Relaxed surfaces of Nb2Cd4O9 (P-3c1)

Miller indices refer to the conventional cell with roughly a = 5.6 Å, c = 14.6 Å. A slab's termination, or an adsorbate's site, needn't be the most stable one. Unless it was free, the lattice is the bulk crystal's, which may come from another functional.

A (0001) slab (8 Cd, 4 Nb and 18 O atoms), relaxed in r2SCAN:
30
Lattice="5.5575 0 0 -2.7787 4.8129 0 0 0 28.7471" pbc="T T F"
Cd 0 3.209 8.068
O 3.879 0.152 8.334
O 0.971 1.377 8.334
O 3.486 3.283 8.334
Nb 0 0 9.164
Cd 2.779 1.604 9.834
O -0.739 1.284 10.716
O 2.036 3.531 10.716
O -1.297 4.81 10.716
Cd 0 3.209 11.518
Nb 0 0 12.268
O 0.721 1.551 13.1
O -1.796 3.413 13.1
O 1.075 4.662 13.1
Cd 2.779 1.604 14.028
Cd 0 3.209 14.719
O 1.704 0.151 15.648
O 4.574 1.4 15.648
O 2.058 3.261 15.648
Nb 0 0 16.479
Cd 2.779 1.604 17.229
O 4.076 0.003 18.032
O 0.743 1.282 18.032
O 3.517 3.528 18.032
Cd 0 3.209 18.913
Nb 0 0 19.583
O -0.707 1.53 20.413
O 1.807 3.435 20.413
O -1.1 4.661 20.413
Cd 2.779 1.604 20.679

A (10-14) slab (32 Cd, 16 Nb and 72 O atoms), relaxed in r2SCAN:
120
Lattice="5.5575 0 0 0 24.1524 0 0 0 26.4053" pbc="T T F"
O 1.4 2.745 7.547
O 3.774 22.298 7.517
O 1.748 10.065 7.646
O 0.437 13.335 7.984
O 4.574 16.218 7.985
O 1.042 21.372 8.15
O 4.833 1.336 8.374
O 4.45 8.967 8.362
O 0.399 5.062 8.519
Cd 5.541 11.075 8.488
Cd 5.488 23.433 8.482
Cd 2.735 1.49 8.714
Nb 0.09 3.087 8.762
Cd 5.428 7.111 8.792
Nb 0.048 14.977 8.808
Nb 2.772 21.665 8.844
Cd 2.605 13.289 8.948
Nb 2.719 9.379 9
Cd 2.98 17.495 9.031
O 3.412 19.742 9.12
Cd 2.492 5.308 9.175
O 1.829 15.513 9.233
O 2.053 7.587 9.288
Cd 0.009 19.939 9.303
O 3.725 3.605 9.375
O 3.563 11.436 9.403
O 2.023 23.614 9.421
O 4.512 14.394 10.205
O 0.98 18.203 10.211
O 4.202 22.463 10.189
O 1.307 10.425 10.277
O 0.985 2.629 10.354
O 4.554 6.406 10.758
O 1.927 21.462 10.897
O 3.469 9.42 11.069
O 3.898 17.264 11.074
O 2.021 13.067 11.167
O 3.508 1.021 11.273
Nb 2.75 23.478 11.405
Cd 2.819 3.282 11.547
O 1.684 5.338 11.482
Nb 2.75 11.311 11.503
Cd 2.825 15.335 11.519
Cd 2.806 19.595 11.545
Cd 2.741 7.424 11.727
Cd 5.533 9.565 11.811
Nb 0.067 17.638 11.817
Cd 5.526 21.81 11.837
Cd 5.537 1.645 12.036
Cd 0.027 13.646 12.049
O 0.758 15.898 12.102
Nb 5.528 5.688 12.176
O 4.908 19.634 12.159
O 1.058 23.846 12.229
O 4.468 11.696 12.251
O 4.784 3.975 12.412
O 0.743 7.696 12.646
O 3.702 22.772 12.913
O 1.772 10.799 13.032
O 1.504 18.571 12.98
O 4.053 6.716 13.426
O 3.785 14.488 13.374
O 1.855 2.514 13.493
O 4.815 17.59 13.759
O 0.773 21.312 13.993
O 4.5 1.441 14.176
O 0.65 5.652 14.246
O 1.089 13.59 14.154
Nb 0.03 19.599 14.229
O 4.799 9.389 14.303
Cd 5.53 11.64 14.357
Cd 0.02 23.641 14.369
Cd 0.031 3.477 14.568
Nb 5.49 7.648 14.588
Cd 0.024 15.721 14.594
Cd 2.816 17.862 14.678
Cd 2.752 5.691 14.86
Cd 2.732 9.952 14.886
Nb 2.807 13.976 14.902
O 3.873 19.948 14.924
Cd 2.739 22.004 14.858
Nb 2.807 1.808 15
O 2.049 0.113 15.132
O 3.536 12.22 15.239
O 1.659 8.023 15.331
O 2.089 15.867 15.336
O 3.63 3.824 15.509
O 1.004 18.881 15.647
O 4.251 14.862 16.129
O 4.573 22.657 16.051
O 1.355 2.823 16.216
O 4.578 7.084 16.194
O 1.045 10.893 16.2
O 3.534 1.672 16.984
O 1.995 13.85 17.002
O 1.833 21.681 17.03
Cd 5.548 5.347 17.102
O 3.504 17.7 17.117
O 3.729 9.773 17.173
Cd 3.066 19.978 17.23
O 2.146 5.545 17.285
Cd 2.577 7.792 17.374
Nb 2.838 15.908 17.405
Cd 2.953 11.998 17.457
Nb 2.785 3.622 17.562
Nb 5.509 10.31 17.597
Cd 0.13 18.176 17.613
Nb 5.468 22.199 17.643
Cd 2.823 23.796 17.691
Cd 0.07 1.854 17.923
Cd 0.016 14.212 17.918
O 5.158 20.225 17.886
O 1.108 16.319 18.044
O 0.725 23.951 18.031
O 4.515 3.915 18.255
O 0.984 9.069 18.42
O 5.12 11.952 18.422
O 3.809 15.222 18.759
O 1.783 2.988 18.888
O 4.157 22.542 18.858

A (10-12) slab (24 Cd, 12 Nb and 54 O atoms), relaxed in r2SCAN with the first 34 atoms held:
90
Lattice="5.5575 0 0 0 17.4747 0 0 0 27.7793" pbc="T T F"
Cd 0 0.107 11.607
Cd 2.779 8.844 11.607
Cd 0 6.763 12.156
Cd 2.779 15.501 12.156
O 3.762 1.589 12.355
O 4.574 10.326 12.355
O 4.494 4.583 12.465
O 3.842 13.32 12.465
O 3.509 7.175 12.834
O 4.827 15.912 12.834
Nb 2.779 5.174 13.029
Nb 0 13.911 13.029
Cd 0 2.809 13.39
Cd 2.779 11.546 13.39
O 0.732 0.574 13.893
O 2.047 3.645 13.886
O 1.318 6.478 13.89
O 2.047 9.312 13.893
O 0.732 12.382 13.886
O 1.461 15.215 13.89
Cd 2.779 1.41 14.389
Cd 0 10.147 14.389
Nb 2.779 7.782 14.75
Nb 0 16.52 14.75
O 3.509 5.781 14.946
O 4.827 14.519 14.946
O 4.494 8.373 15.314
O 3.842 17.111 15.314
O 4.574 2.63 15.424
O 3.762 11.367 15.424
Cd 0 6.193 15.624
Cd 2.779 14.93 15.624
Cd 2.779 4.112 16.173
Cd 0 12.85 16.173
O 4.52 7.906 7.539
O 3.816 16.643 7.539
Cd 0.012 0.232 8.131
Cd 2.767 8.969 8.131
O 1.673 6.921 8.459
O 1.106 15.658 8.459
O 1.919 0.935 8.804
O 0.86 9.672 8.804
Nb 0.066 7.769 8.986
Nb 2.712 16.506 8.986
Cd 2.858 5.468 9.486
Cd 5.478 14.205 9.486
O 4.212 0.402 9.886
O 3.476 3.28 9.861
O 4.895 6.133 9.869
O 4.124 9.14 9.886
O 4.861 12.018 9.861
O 3.442 14.87 9.869
Cd 5.516 4.025 10.508
Cd 2.821 12.762 10.508
Nb 2.809 1.68 10.64
Nb 5.527 10.417 10.64
O 0.732 8.383 10.955
O 2.047 17.121 10.955
O 1.07 2.27 11.23
O 1.709 11.007 11.23
O 1.777 5.234 11.419
O 1.002 13.972 11.419
O 1.777 7.722 16.36
O 1.002 16.459 16.36
O 1.709 1.949 16.55
O 1.07 10.687 16.55
O 0.732 4.573 16.825
O 2.047 13.31 16.825
Nb 5.527 2.539 17.14
Nb 2.809 11.277 17.14
Cd 2.821 0.194 17.272
Cd 5.516 8.932 17.272
O 4.861 0.939 17.919
O 4.124 3.817 17.893
O 4.895 6.823 17.91
O 3.476 9.676 17.919
O 4.212 12.554 17.893
O 3.442 15.561 17.91
Cd 2.858 7.488 18.294
Cd 5.478 16.226 18.294
Nb 0.066 5.187 18.793
Nb 2.712 13.925 18.793
O 0.86 3.284 18.975
O 1.919 12.021 18.975
O 1.673 6.035 19.321
O 1.106 14.773 19.321
Cd 2.767 3.987 19.649
Cd 0.012 12.724 19.649
O 4.52 5.05 20.241
O 3.816 13.788 20.241
